Relaxed structures: I41/amd Mo2N(101) on P63mc GaN(11-20)

3 cells of Mo2N(101) on 2 of GaN(11-20), with [11-1] along [0001]; the film is strained by +4.8% and −5.0% in the plane and −0.5% along its normal. The learned potential PET-MAD placed the film on the substrate, for up to three pairs of terminations. DFT then relaxed up to 6 Å on each side of the interface, with the rest of the substrate held and the rest of the film rigid, and the same atoms of each slab alone.

The interface (48 Ga, 48 Mo and 72 N atoms), relaxed in r2SCAN+rVV10:
168
Lattice="5.1828 0 0 0 11.0241 0 0 0 46.08" pbc="T T F"
N 3.25 0.934 6.532
N 0.658 4.575 6.532
N 3.25 6.446 6.532
N 0.658 10.087 6.532
Ga 5.057 0.725 6.76
Ga 2.465 4.783 6.758
Ga 5.057 6.237 6.76
Ga 2.465 10.295 6.758
N 0.642 1.835 8.119
Ga 2.592 1.857 8.08
N 3.233 3.675 8.119
Ga 5.181 3.653 8.08
N 0.642 7.347 8.119
Ga 2.592 7.369 8.08
N 3.233 9.187 8.119
Ga 5.181 9.165 8.08
N 3.223 0.927 9.708
Ga 5.177 0.911 9.736
N 0.632 4.583 9.708
Ga 2.586 4.6 9.736
N 3.223 6.439 9.708
Ga 5.177 6.424 9.736
N 0.632 10.095 9.708
Ga 2.586 10.112 9.736
N 0.639 1.837 11.303
Ga 2.591 1.837 11.303
Ga 0 3.675 11.303
N 3.23 3.675 11.303
N 0.639 7.349 11.303
Ga 2.591 7.349 11.303
Ga 0 9.187 11.303
N 3.23 9.187 11.303
Ga 0 0.919 12.894
N 3.23 0.919 12.894
N 0.639 4.593 12.894
Ga 2.591 4.593 12.894
Ga 0 6.431 12.894
N 3.23 6.431 12.894
N 0.639 10.105 12.894
Ga 2.591 10.105 12.894
N 0.639 1.837 14.485
Ga 2.591 1.837 14.485
Ga 0 3.675 14.485
N 3.23 3.675 14.485
N 0.639 7.349 14.485
Ga 2.591 7.349 14.485
Ga 0 9.187 14.485
N 3.23 9.187 14.485
Ga 0 0.919 16.076
N 3.23 0.919 16.076
N 0.639 4.593 16.076
Ga 2.591 4.593 16.076
Ga 0 6.431 16.076
N 3.23 6.431 16.076
N 0.639 10.105 16.076
Ga 2.591 10.105 16.076
N 0.639 1.837 17.668
Ga 2.591 1.837 17.668
Ga 0 3.675 17.668
N 3.23 3.675 17.668
N 0.639 7.349 17.668
Ga 2.591 7.349 17.668
Ga 0 9.187 17.668
N 3.23 9.187 17.668
Ga 5.181 6.425 19.244
N 0.646 10.114 19.243
Ga 2.594 10.114 19.238
N 3.228 0.927 19.271
Ga 5.181 0.924 19.258
N 0.63 4.589 19.269
Ga 2.582 4.595 19.25
N 3.231 6.426 19.257
N 0.628 1.854 20.844
N 3.212 3.688 20.843
N 0.657 7.346 20.817
Ga 0.025 9.18 20.828
N 3.263 9.169 20.794
Ga 2.575 1.857 20.864
Ga 5.16 3.678 20.869
Ga 2.604 7.343 20.855
Ga 2.641 10.109 22.344
N 3.221 0.917 22.445
Ga 5.165 0.933 22.42
Ga 2.556 4.603 22.423
Ga 0.01 6.429 22.393
N 0.707 10.152 22.364
N 0.611 4.591 22.477
N 3.255 6.418 22.451
N 3.161 3.546 23.91
N 0.735 7.418 23.861
N 3.377 9.2 23.883
N 0.567 1.849 24.016
Ga 0.306 9.31 24.047
Ga 2.797 7.3 24.146
Ga 2.57 1.597 24.184
Ga 0.003 3.818 24.178
Mo 3.516 10.251 25.504
Mo 0.628 6.937 25.748
Mo 5.173 1.37 25.838
Mo 2.764 3.863 25.765
Mo 0.928 10.138 26.489
Mo 2.951 6.185 26.615
Mo 0.033 4.626 26.747
Mo 2.581 1.45 27.108
N 1.323 3.117 27.238
N 2.831 10.412 27.397
N 4.91 6.616 27.536
Mo 3.963 8.641 27.573
N 4.029 2.072 28.541
Mo 2.976 3.819 28.53
N 2.297 5.766 28.545
N 0.496 9.462 28.476
Mo 4.536 0.122 28.584
Mo 1.312 7.539 28.551
Mo 0.609 2.852 29.289
Mo 4.058 6.434 29.398
Mo 2.26 10.111 29.393
Mo 2.957 1.632 30.338
Mo 1.252 5.296 30.339
Mo 4.624 8.963 30.334
Mo 0.168 0.444 31.224
N 4.743 2.397 31.199
Mo 3.623 4.119 31.224
N 3.016 6.072 31.199
Mo 1.895 7.794 31.224
N 1.288 9.747 31.199
Mo 1.311 3.125 32.138
Mo 4.766 6.8 32.138
Mo 3.039 10.474 32.138
N 1.923 1.176 32.156
N 0.195 4.851 32.156
N 3.65 8.525 32.156
Mo 3.7 1.926 33.023
Mo 1.972 5.6 33.023
Mo 0.244 9.275 33.023
Mo 1.03 0.818 34.061
Mo 4.485 4.493 34.061
Mo 2.758 8.168 34.061
N 2.802 1.572 34.955
Mo 1.686 3.295 34.952
N 1.075 5.247 34.955
Mo 5.141 6.97 34.952
N 4.53 8.922 34.955
Mo 3.413 10.644 34.952
N 0.014 0.357 35.848
N 3.469 4.032 35.848
N 1.741 7.706 35.848
Mo 4.586 2.31 35.886
Mo 2.858 5.985 35.886
Mo 1.131 9.66 35.886
Mo 1.782 1.117 36.818
Mo 0.054 4.791 36.818
Mo 3.51 8.466 36.818
Mo 2.523 3.649 37.745
Mo 0.796 7.324 37.745
Mo 4.251 10.998 37.745
Mo 5.181 2.559 38.583
Mo 3.454 6.234 38.583
Mo 1.726 9.908 38.583
N 0.74 0.661 38.73
N 4.195 4.335 38.73
N 2.468 8.01 38.73
Mo 2.506 1.441 39.333
Mo 0.779 5.116 39.333
Mo 4.234 8.791 39.333
N 1.653 3.286 39.616
N 5.108 6.96 39.616
N 3.381 10.635 39.616

The strained slab of I41/amd Mo2N(101) alone (48 Mo and 24 N atoms), relaxed in r2SCAN+rVV10:
72
Lattice="5.1828 0 0 0 11.0241 0 0 0 26.88" pbc="T T F"
Mo 4.747 0.061 6.492
Mo 3.02 3.735 6.492
Mo 1.292 7.41 6.492
Mo 4.824 2.327 7.515
N 1.52 3.112 7.544
Mo 3.097 6.002 7.515
N 4.975 6.786 7.544
Mo 1.369 9.677 7.515
N 3.247 10.461 7.544
Mo 2.086 1.152 8.213
Mo 0.358 4.826 8.213
Mo 3.813 8.501 8.213
N 3.79 1.862 9.2
Mo 2.79 3.64 9.232
N 2.062 5.537 9.2
Mo 1.062 7.315 9.232
N 0.335 9.212 9.2
Mo 4.518 10.989 9.232
Mo 0.421 2.6 10.147
Mo 3.876 6.275 10.147
Mo 2.148 9.95 10.147
Mo 2.796 1.427 11.046
Mo 1.068 5.102 11.046
Mo 4.523 8.777 11.046
N 4.617 2.211 11.941
N 2.89 5.885 11.941
N 1.162 9.56 11.941
Mo 0.042 0.258 11.966
Mo 3.497 3.932 11.966
Mo 1.769 7.607 11.966
N 1.797 0.989 12.898
Mo 1.185 2.938 12.88
N 0.069 4.664 12.898
Mo 4.64 6.613 12.88
N 3.524 8.338 12.898
Mo 2.913 10.288 12.88
Mo 3.573 1.739 13.765
Mo 1.846 5.414 13.765
Mo 0.118 9.088 13.765
Mo 0.904 0.632 14.804
Mo 4.359 4.306 14.804
Mo 2.632 7.981 14.804
N 2.676 1.386 15.697
Mo 1.559 3.108 15.694
N 0.948 5.06 15.697
Mo 5.014 6.783 15.694
N 4.404 8.735 15.697
Mo 3.287 10.457 15.694
N 5.07 0.17 16.59
Mo 4.46 2.123 16.629
N 3.343 3.845 16.59
Mo 2.732 5.798 16.629
N 1.615 7.519 16.59
Mo 1.004 9.473 16.629
Mo 1.656 0.93 17.56
Mo 5.111 4.604 17.56
Mo 3.384 8.279 17.56
Mo 2.397 3.462 18.487
Mo 0.67 7.137 18.487
Mo 4.125 10.812 18.487
Mo 5.055 2.372 19.326
Mo 3.328 6.047 19.326
Mo 1.6 9.722 19.326
N 0.614 0.474 19.473
N 4.069 4.149 19.473
N 2.342 7.823 19.473
Mo 2.38 1.254 20.075
Mo 0.653 4.929 20.075
Mo 4.108 8.604 20.075
N 1.527 3.099 20.359
N 4.982 6.774 20.359
N 3.255 10.448 20.359

The interface (48 Ga, 48 Mo and 72 N atoms), relaxed in r2SCAN+rVV10:
168
Lattice="5.1828 0 0 0 11.0241 0 0 0 46.08" pbc="T T F"
N 3.25 0.934 6.521
N 0.658 4.575 6.522
N 3.25 6.446 6.521
N 0.658 10.087 6.522
Ga 5.057 0.725 6.75
Ga 2.465 4.783 6.748
Ga 5.057 6.237 6.75
Ga 2.465 10.295 6.748
N 0.642 1.835 8.109
Ga 2.592 1.857 8.07
N 3.233 3.675 8.108
Ga 5.181 3.653 8.07
N 0.642 7.347 8.109
Ga 2.592 7.369 8.07
N 3.233 9.187 8.108
Ga 5.181 9.165 8.07
N 3.223 0.927 9.698
Ga 5.177 0.911 9.726
N 0.632 4.583 9.698
Ga 2.586 4.6 9.726
N 3.223 6.439 9.698
Ga 5.177 6.424 9.726
N 0.632 10.095 9.698
Ga 2.586 10.112 9.726
N 0.639 1.837 11.293
Ga 2.591 1.837 11.293
Ga 0 3.675 11.293
N 3.23 3.675 11.293
N 0.639 7.349 11.293
Ga 2.591 7.349 11.293
Ga 0 9.187 11.293
N 3.23 9.187 11.293
Ga 0 0.919 12.884
N 3.23 0.919 12.884
N 0.639 4.593 12.884
Ga 2.591 4.593 12.884
Ga 0 6.431 12.884
N 3.23 6.431 12.884
N 0.639 10.105 12.884
Ga 2.591 10.105 12.884
N 0.639 1.837 14.475
Ga 2.591 1.837 14.475
Ga 0 3.675 14.475
N 3.23 3.675 14.475
N 0.639 7.349 14.475
Ga 2.591 7.349 14.475
Ga 0 9.187 14.475
N 3.23 9.187 14.475
Ga 0 0.919 16.066
N 3.23 0.919 16.066
N 0.639 4.593 16.066
Ga 2.591 4.593 16.066
Ga 0 6.431 16.066
N 3.23 6.431 16.066
N 0.639 10.105 16.066
Ga 2.591 10.105 16.066
N 0.639 1.837 17.657
Ga 2.591 1.837 17.657
Ga 0 3.675 17.657
N 3.23 3.675 17.657
N 0.639 7.349 17.657
Ga 2.591 7.349 17.657
Ga 0 9.187 17.657
N 3.23 9.187 17.657
N 3.231 0.916 19.239
N 0.637 4.588 19.248
Ga 2.59 4.594 19.247
N 3.23 6.425 19.239
Ga 5.179 6.427 19.236
N 0.64 10.118 19.242
Ga 2.59 10.104 19.234
Ga 0.001 0.926 19.267
Ga 2.587 1.848 20.805
N 3.224 3.67 20.832
Ga 5.172 3.661 20.833
Ga 2.593 7.331 20.845
N 0.642 7.368 20.805
N 3.23 9.171 20.804
Ga 5.175 9.199 20.814
N 0.636 1.824 20.893
N 3.243 0.864 22.362
N 0.643 4.572 22.399
Ga 2.586 4.599 22.45
Ga 0.009 6.385 22.361
N 3.253 6.413 22.411
Ga 2.573 10.065 22.379
N 0.64 10.155 22.433
Ga 0.002 0.97 22.555
Ga 2.544 1.768 23.832
Ga 5.177 9.009 23.825
N 0.731 7.281 23.871
N 3.24 9.187 23.921
N 3.229 3.596 23.957
Ga 5.135 3.803 24.033
Ga 2.691 7.239 24.155
N 0.62 1.957 24.256
N 0.991 4.885 25.495
N 3.164 1.272 25.664
Mo 3.447 10.296 25.669
Mo 2.189 3.263 25.847
Mo 0.033 6.709 25.795
N 4.931 8.806 25.845
Mo 4.965 1.891 26.52
Mo 2.812 5.799 26.517
Mo 1.397 9.449 26.747
Mo 2.145 0.92 27.524
Mo 0.377 4.586 27.502
Mo 3.876 8.364 27.647
Mo 2.824 3.461 28.311
N 3.942 1.748 28.417
N 2.158 5.399 28.444
Mo 1.051 7.115 28.374
Mo 4.59 10.843 28.393
N 0.497 9.076 28.569
N 4.557 4.166 29.333
N 1.163 0.507 29.39
Mo 0.501 2.436 29.413
Mo 3.92 6.107 29.441
N 2.811 7.832 29.384
Mo 2.258 9.813 29.49
Mo 1.133 4.94 30.25
Mo 2.959 1.288 30.27
Mo 4.612 8.602 30.269
Mo 0.246 0.153 31.274
Mo 3.701 3.828 31.274
Mo 1.974 7.502 31.274
N 2.022 0.908 32.139
N 0.294 4.582 32.139
N 3.749 8.257 32.139
Mo 0.901 2.629 32.164
Mo 4.356 6.304 32.164
Mo 2.629 9.979 32.164
Mo 3.772 1.636 33.078
N 2.656 3.361 33.096
Mo 2.045 5.31 33.078
N 0.929 7.036 33.096
Mo 0.317 8.985 33.078
N 4.384 10.71 33.096
Mo 0.978 0.436 33.963
Mo 4.433 4.111 33.963
Mo 2.705 7.786 33.963
Mo 1.914 3.047 35.007
Mo 0.187 6.721 35.007
Mo 3.642 10.396 35.007
Mo 4.328 1.869 35.802
Mo 2.601 5.544 35.802
Mo 0.873 9.219 35.802
N 0.236 0.135 35.893
N 3.691 3.81 35.893
N 1.964 7.484 35.893
N 0.875 2.58 36.799
N 4.331 6.254 36.799
N 2.603 9.929 36.799
Mo 1.963 0.843 36.911
Mo 0.235 4.518 36.911
Mo 3.69 8.193 36.911
Mo 2.687 3.363 37.719
Mo 0.959 7.037 37.719
Mo 4.414 10.712 37.719
Mo 5.117 2.203 38.606
Mo 3.39 5.878 38.606
Mo 1.662 9.552 38.606
Mo 2.779 1.196 39.376
Mo 1.052 4.871 39.376
Mo 4.507 8.546 39.376
N 1.591 2.872 39.574
N 5.046 6.546 39.574
N 3.319 10.221 39.574

The strained slab of I41/amd Mo2N(101) alone (48 Mo and 24 N atoms), relaxed in r2SCAN+rVV10:
72
Lattice="5.1828 0 0 0 11.0241 0 0 0 28" pbc="T T F"
N 3.097 1.363 6.974
N 1.37 5.038 6.974
N 4.825 8.712 6.974
Mo 2.091 3.13 7.215
Mo 0.363 6.804 7.215
Mo 3.819 10.479 7.215
Mo 4.726 2.059 8.039
Mo 2.998 5.733 8.04
Mo 1.271 9.408 8.04
Mo 2.063 0.903 8.856
Mo 0.336 4.577 8.856
Mo 3.791 8.253 8.856
Mo 2.79 3.436 9.577
Mo 1.062 7.11 9.577
Mo 4.517 10.785 9.577
N 3.876 1.695 9.845
N 2.148 5.37 9.845
N 0.421 9.045 9.845
N 1.056 0.47 10.712
N 4.511 4.145 10.712
N 2.784 7.82 10.712
Mo 0.461 2.426 10.851
Mo 3.916 6.101 10.852
Mo 2.188 9.776 10.852
Mo 2.846 1.248 11.61
Mo 1.118 4.923 11.61
Mo 4.573 8.598 11.61
Mo 0.318 0.168 12.657
Mo 3.774 3.843 12.657
Mo 2.046 7.517 12.657
N 2.094 0.923 13.522
Mo 0.974 2.645 13.548
N 0.367 4.598 13.522
Mo 4.429 6.319 13.548
N 3.822 8.272 13.522
Mo 2.701 9.994 13.548
Mo 3.845 1.651 14.461
N 2.729 3.376 14.479
Mo 2.117 5.325 14.461
N 1.001 7.051 14.479
Mo 0.39 9 14.461
N 4.456 10.726 14.479
Mo 1.05 0.451 15.346
Mo 4.505 4.126 15.346
Mo 2.778 7.801 15.346
Mo 1.987 3.062 16.39
Mo 0.259 6.736 16.39
Mo 3.714 10.411 16.39
Mo 4.401 1.885 17.186
Mo 2.673 5.559 17.186
Mo 0.946 9.234 17.186
N 0.309 0.15 17.277
N 3.764 3.825 17.277
N 2.036 7.5 17.277
N 0.948 2.595 18.183
N 4.403 6.269 18.183
N 2.675 9.944 18.183
Mo 2.035 0.858 18.294
Mo 0.307 4.533 18.294
Mo 3.763 8.208 18.294
Mo 2.759 3.378 19.102
Mo 1.032 7.053 19.102
Mo 4.487 10.727 19.102
Mo 0.007 2.218 19.99
Mo 3.462 5.893 19.99
Mo 1.735 9.568 19.99
Mo 2.852 1.212 20.759
Mo 1.124 4.886 20.759
Mo 4.579 8.561 20.759
N 1.664 2.887 20.957
N 5.119 6.562 20.957
N 3.391 10.236 20.957

The interface (48 Ga, 48 Mo and 72 N atoms), relaxed in r2SCAN+rVV10:
168
Lattice="5.1828 0 0 0 11.0241 0 0 0 46.08" pbc="T T F"
N 3.25 0.934 6.57
N 0.658 4.575 6.571
N 3.25 6.446 6.57
N 0.658 10.087 6.571
Ga 5.057 0.725 6.799
Ga 2.465 4.783 6.797
Ga 5.057 6.237 6.799
Ga 2.465 10.295 6.797
Ga 2.592 1.857 8.119
Ga 5.181 3.653 8.118
Ga 2.592 7.369 8.119
Ga 5.181 9.165 8.118
N 0.642 1.835 8.157
N 3.233 3.675 8.157
N 0.642 7.347 8.157
N 3.233 9.187 8.157
N 3.223 0.927 9.747
N 0.632 4.583 9.746
N 3.223 6.439 9.747
N 0.632 10.095 9.746
Ga 5.177 0.911 9.775
Ga 2.586 4.6 9.774
Ga 5.177 6.424 9.775
Ga 2.586 10.112 9.774
N 0.639 1.837 11.341
Ga 2.591 1.837 11.341
Ga 0 3.675 11.341
N 3.23 3.675 11.341
N 0.639 7.349 11.341
Ga 2.591 7.349 11.341
Ga 0 9.187 11.341
N 3.23 9.187 11.341
Ga 0 0.919 12.933
N 3.23 0.919 12.933
N 0.639 4.593 12.933
Ga 2.591 4.593 12.933
Ga 0 6.431 12.933
N 3.23 6.431 12.933
N 0.639 10.105 12.933
Ga 2.591 10.105 12.933
N 0.639 1.837 14.524
Ga 2.591 1.837 14.524
Ga 0 3.675 14.524
N 3.23 3.675 14.524
N 0.639 7.349 14.524
Ga 2.591 7.349 14.524
Ga 0 9.187 14.524
N 3.23 9.187 14.524
Ga 0 0.919 16.115
N 3.23 0.919 16.115
N 0.639 4.593 16.115
Ga 2.591 4.593 16.115
Ga 0 6.431 16.115
N 3.23 6.431 16.115
N 0.639 10.105 16.115
Ga 2.591 10.105 16.115
N 0.639 1.837 17.706
Ga 2.591 1.837 17.706
Ga 0 3.675 17.706
N 3.23 3.675 17.706
N 0.639 7.349 17.706
Ga 2.591 7.349 17.706
Ga 0 9.187 17.706
N 3.23 9.187 17.706
N 3.232 0.91 19.288
Ga 5.182 0.918 19.296
N 0.643 4.603 19.286
Ga 2.592 4.587 19.286
Ga 0.002 6.435 19.307
N 3.234 6.423 19.278
N 0.633 10.103 19.299
Ga 2.587 10.106 19.298
N 3.246 3.642 20.844
Ga 2.584 7.358 20.834
N 0.649 1.845 20.878
Ga 2.601 1.812 20.892
Ga 0.007 3.678 20.864
N 0.635 7.354 20.916
N 3.208 9.187 20.893
Ga 5.16 9.19 20.885
Ga 2.608 4.537 22.427
N 0.669 4.637 22.437
N 3.26 6.353 22.367
Ga 0.021 0.927 22.478
N 3.256 0.887 22.466
N 0.605 10.117 22.467
Ga 2.548 10.095 22.524
Ga 0.006 6.459 22.553
Ga 2.513 7.244 23.807
N 0.755 1.804 24.039
Ga 0.104 3.634 23.98
N 3.261 3.693 23.992
N 3.132 9.053 24.04
Ga 5.036 9.25 24.013
Ga 2.728 1.761 24.152
N 0.594 7.475 24.176
N 0.826 10.225 25.649
N 2.819 6.589 25.691
Mo 5.155 1.065 25.929
Mo 3.679 4.659 25.863
Mo 1.911 8.512 25.912
N 4.363 2.826 25.997
Mo 2.581 0.001 26.729
N 1.864 1.879 26.798
N 0.163 5.52 26.809
Mo 4.444 7.295 26.769
N 3.613 9.219 26.802
Mo 0.874 3.621 26.855
Mo 1.968 6.247 27.593
Mo 0.18 9.914 27.637
Mo 3.576 2.619 27.777
Mo 2.551 8.722 28.539
Mo 0.801 1.377 28.592
Mo 4.287 5.088 28.645
Mo 4.939 7.566 29.442
Mo 3.167 0.191 29.456
Mo 1.456 3.889 29.479
N 0.906 5.852 29.464
N 4.305 9.514 29.464
N 2.568 2.152 29.553
N 4.914 0.916 30.433
N 3.202 4.603 30.45
Mo 2.627 6.571 30.433
N 1.48 8.274 30.444
Mo 0.88 10.225 30.424
Mo 4.332 2.88 30.484
Mo 1.567 1.699 31.298
Mo 5.022 5.374 31.298
Mo 3.295 9.049 31.298
Mo 4.08 0.592 32.337
Mo 2.353 4.266 32.337
Mo 0.625 7.941 32.337
N 0.673 1.346 33.202
Mo 4.736 3.068 33.228
N 4.128 5.021 33.202
Mo 3.008 6.743 33.228
N 2.401 8.696 33.202
Mo 1.28 10.418 33.228
Mo 2.424 2.074 34.141
Mo 0.696 5.749 34.141
Mo 4.152 9.424 34.141
N 3.035 0.125 34.159
N 1.308 3.8 34.159
N 4.763 7.474 34.159
Mo 4.876 0.899 35.084
Mo 3.148 4.574 35.084
Mo 1.421 8.249 35.084
Mo 0.331 3.398 35.937
Mo 3.786 7.073 35.937
Mo 2.058 10.748 35.937
N 3.812 0.446 36.863
Mo 3.112 2.36 36.875
N 2.085 4.121 36.863
Mo 1.384 6.035 36.875
N 0.357 7.795 36.863
Mo 4.84 9.709 36.875
Mo 0.379 1.154 37.885
Mo 3.834 4.829 37.885
Mo 2.107 8.504 37.885
N 4.474 2.898 38.49
N 2.746 6.573 38.49
N 1.019 10.248 38.49
Mo 2.862 0.026 38.569
Mo 1.134 3.701 38.569
Mo 4.59 7.376 38.569
Mo 2.968 2.3 39.581
Mo 1.241 5.975 39.581
Mo 4.696 9.649 39.581

The strained slab of I41/amd Mo2N(101) alone (48 Mo and 24 N atoms), relaxed in r2SCAN+rVV10:
72
Lattice="5.1828 0 0 0 11.0241 0 0 0 26.88" pbc="T T F"
N 4.63 3.106 6.527
N 2.903 6.78 6.527
N 1.175 10.455 6.527
Mo 0.343 1.289 6.789
Mo 3.798 4.964 6.789
Mo 2.07 8.638 6.789
N 2.115 2.053 7.462
N 0.387 5.728 7.462
N 3.842 9.403 7.462
Mo 2.866 0.156 7.566
Mo 1.138 3.831 7.566
Mo 4.593 7.505 7.566
Mo 3.826 2.746 8.409
Mo 2.098 6.421 8.409
Mo 0.37 10.095 8.409
Mo 1.063 1.588 9.355
Mo 4.518 5.263 9.355
Mo 2.79 8.938 9.355
Mo 3.42 0.399 10.247
Mo 1.693 4.074 10.247
Mo 5.148 7.749 10.247
N 2.827 2.359 10.263
N 1.1 6.034 10.263
N 4.555 9.709 10.263
N 0.004 1.125 11.194
Mo 4.587 3.079 11.211
N 3.459 4.8 11.194
Mo 2.859 6.754 11.211
N 1.731 8.475 11.194
Mo 1.132 10.428 11.211
Mo 1.814 1.891 12.071
Mo 0.086 5.566 12.071
Mo 3.541 9.241 12.071
Mo 4.327 0.784 13.11
Mo 2.599 4.458 13.11
Mo 0.872 8.133 13.11
N 0.92 1.539 13.975
Mo 4.982 3.26 14.001
N 4.375 5.213 13.975
Mo 3.255 6.935 14.001
N 2.648 8.888 13.975
Mo 1.527 10.61 14.001
N 3.282 0.317 14.932
Mo 2.671 2.266 14.914
N 1.554 3.992 14.932
Mo 0.943 5.941 14.914
N 5.01 7.666 14.932
Mo 4.398 9.616 14.914
Mo 5.122 1.091 15.856
Mo 3.395 4.766 15.856
Mo 1.667 8.441 15.856
Mo 0.577 3.59 16.71
Mo 4.032 7.265 16.71
Mo 2.305 10.94 16.71
N 4.059 0.638 17.636
Mo 3.359 2.552 17.648
N 2.332 4.313 17.636
Mo 1.631 6.227 17.648
N 0.604 7.988 17.636
Mo 5.086 9.901 17.648
Mo 0.626 1.347 18.658
Mo 4.081 5.021 18.658
Mo 2.353 8.696 18.658
Mo 3.109 0.218 19.342
N 4.721 3.09 19.263
Mo 1.381 3.893 19.342
N 2.993 6.765 19.263
Mo 4.836 7.568 19.342
N 1.265 10.44 19.263
Mo 3.215 2.492 20.354
Mo 1.487 6.167 20.354
Mo 4.942 9.841 20.354
